Relaxed structures: Fm-3m Pd(111) on P63mc CdSe(10-10)

9 cells of Pd(111) on 2 of CdSe(10-10), with [10-1] along [1-21-3]; the film is strained by +4.7% and −1.6% in the plane and −1.2% along its normal. The learned potential PET-MAD placed the film on the substrate, for up to three pairs of terminations. DFT then relaxed up to 6 Å on each side of the interface, with the rest of the substrate held and the rest of the film rigid, and the same atoms of each slab alone.

The interface (Cd24Pd54Se24), relaxed in r2SCAN+rVV10:
102
Lattice="4.3285 7.0487 0 -4.3285 7.0487 0 0 0 48" pbc="T T F"
Se -2.165 4.154 7.37
Se 2.163 4.154 7.37
Cd -2.161 6.536 8.207
Cd 2.167 6.535 8.207
Cd 0 3.524 8.719
Cd 0 10.572 8.719
Se 0.001 0.805 8.838
Se 0.001 7.853 8.838
Se -0.001 4.354 11.272
Se -0.001 11.402 11.272
Cd 0.001 7.003 11.358
Cd 0.001 14.052 11.358
Se -2.164 7.919 12.55
Se 2.164 7.919 12.55
Cd -2.164 10.571 12.55
Cd 2.164 10.571 12.55
Se -2.164 4.394 15.049
Se 2.164 4.394 15.049
Cd -2.164 7.047 15.049
Cd 2.164 7.047 15.049
Se 0 0.87 16.299
Cd 0 3.523 16.299
Se 0 7.919 16.299
Cd 0 10.571 16.299
Se 0 4.394 18.798
Cd 0 7.047 18.798
Se 0 11.443 18.798
Cd 0 14.096 18.798
Se -2.164 7.919 20.047
Se 2.164 7.919 20.047
Cd -2.164 10.571 20.047
Cd 2.164 10.571 20.047
Se -2.164 4.394 22.546
Se 2.164 4.394 22.546
Cd -2.164 7.047 22.546
Cd 2.164 7.047 22.546
Cd -0.002 3.407 23.658
Cd 0.002 10.457 23.66
Se -0.018 0.797 23.859
Se 0.018 7.847 23.858
Se 0.073 4.38 26.112
Se -0.071 11.434 26.112
Cd 0.156 6.97 26.431
Cd 4.173 6.976 26.435
Se -2.162 7.908 27.24
Cd 2.167 3.556 27.493
Cd -2.164 4.239 27.464
Se 2.161 8.236 27.713
Pd 0.663 7.368 29.531
Pd 3.662 7.368 29.529
Pd -0.7 5.045 29.632
Pd -2.167 7.402 29.581
Pd 0.695 12.093 29.631
Pd 0.711 2.711 29.684
Pd 2.162 5.089 29.702
Pd -0.715 9.759 29.686
Pd 2.162 9.767 29.699
Pd -3.615 6.715 31.811
Pd -0.719 6.716 31.812
Pd 2.162 6.733 31.844
Pd -0.72 1.996 31.89
Pd -2.167 4.355 31.85
Pd 0.72 4.362 31.895
Pd 0.716 9.045 31.891
Pd -2.167 9.057 31.877
Pd -0.725 11.411 31.895
Pd -2.167 6.035 34.049
Pd 0.725 1.324 34.063
Pd -0.73 3.686 34.071
Pd 2.162 3.685 34.089
Pd 0.716 6.045 34.065
Pd 3.607 6.045 34.065
Pd -0.731 8.373 34.064
Pd 2.162 8.381 34.081
Pd 0.725 10.735 34.071
Pd 0.719 3.038 36.261
Pd -0.724 5.387 36.261
Pd 2.161 5.387 36.261
Pd -2.167 7.737 36.261
Pd 0.718 7.737 36.261
Pd 3.604 7.737 36.261
Pd -0.724 10.087 36.261
Pd 2.161 10.087 36.261
Pd 0.719 12.436 36.261
Pd -0.724 2.347 38.443
Pd -2.167 4.696 38.443
Pd 0.719 4.696 38.443
Pd -3.609 7.046 38.443
Pd -0.724 7.046 38.443
Pd 2.162 7.046 38.443
Pd -2.167 9.395 38.443
Pd 0.719 9.395 38.443
Pd -0.724 11.745 38.443
Pd 0.723 1.661 40.658
Pd -0.719 4.011 40.658
Pd 2.166 4.011 40.658
Pd -2.162 6.361 40.658
Pd 0.724 6.361 40.658
Pd 3.609 6.361 40.658
Pd -0.719 8.71 40.658
Pd 2.166 8.71 40.658
Pd 0.724 11.06 40.658

The strained slab of Fm-3m Pd(111) alone (Pd54), relaxed in r2SCAN+rVV10:
54
Lattice="4.3285 7.0487 0 -4.3285 7.0487 0 0 0 24" pbc="T T F"
Pd 0.724 2.677 6.502
Pd -0.718 5.027 6.503
Pd 2.166 5.028 6.501
Pd -2.156 7.378 6.502
Pd 0.722 7.377 6.505
Pd 3.609 7.377 6.505
Pd -0.719 9.729 6.502
Pd 2.165 9.726 6.502
Pd 0.725 12.078 6.503
Pd -0.722 2.007 8.72
Pd -2.168 4.355 8.72
Pd 0.722 4.355 8.719
Pd -3.608 6.706 8.72
Pd -0.723 6.703 8.721
Pd 2.164 6.705 8.722
Pd -2.165 9.054 8.72
Pd 0.721 9.054 8.721
Pd -0.723 11.405 8.719
Pd 0.719 1.319 10.909
Pd -0.724 3.67 10.909
Pd 2.16 3.67 10.909
Pd -2.166 6.018 10.91
Pd 0.718 6.019 10.909
Pd 3.605 6.017 10.909
Pd -0.725 8.368 10.909
Pd 2.163 8.367 10.91
Pd 0.72 10.716 10.909
Pd 0.719 2.971 13.102
Pd -0.724 5.32 13.102
Pd 2.162 5.32 13.102
Pd -2.166 7.67 13.102
Pd 0.719 7.67 13.102
Pd 3.605 7.67 13.102
Pd -0.724 10.02 13.102
Pd 2.162 10.02 13.102
Pd 0.719 12.369 13.102
Pd -0.723 2.28 15.284
Pd -2.166 4.629 15.284
Pd 0.72 4.629 15.284
Pd -3.609 6.979 15.284
Pd -0.723 6.979 15.284
Pd 2.163 6.979 15.284
Pd -2.166 9.328 15.284
Pd 0.72 9.328 15.284
Pd -0.723 11.678 15.284
Pd 0.724 1.595 17.499
Pd -0.719 3.944 17.499
Pd 2.167 3.944 17.499
Pd -2.162 6.294 17.499
Pd 0.724 6.294 17.499
Pd 3.61 6.294 17.499
Pd -0.719 8.643 17.499
Pd 2.167 8.643 17.499
Pd 0.724 10.993 17.499
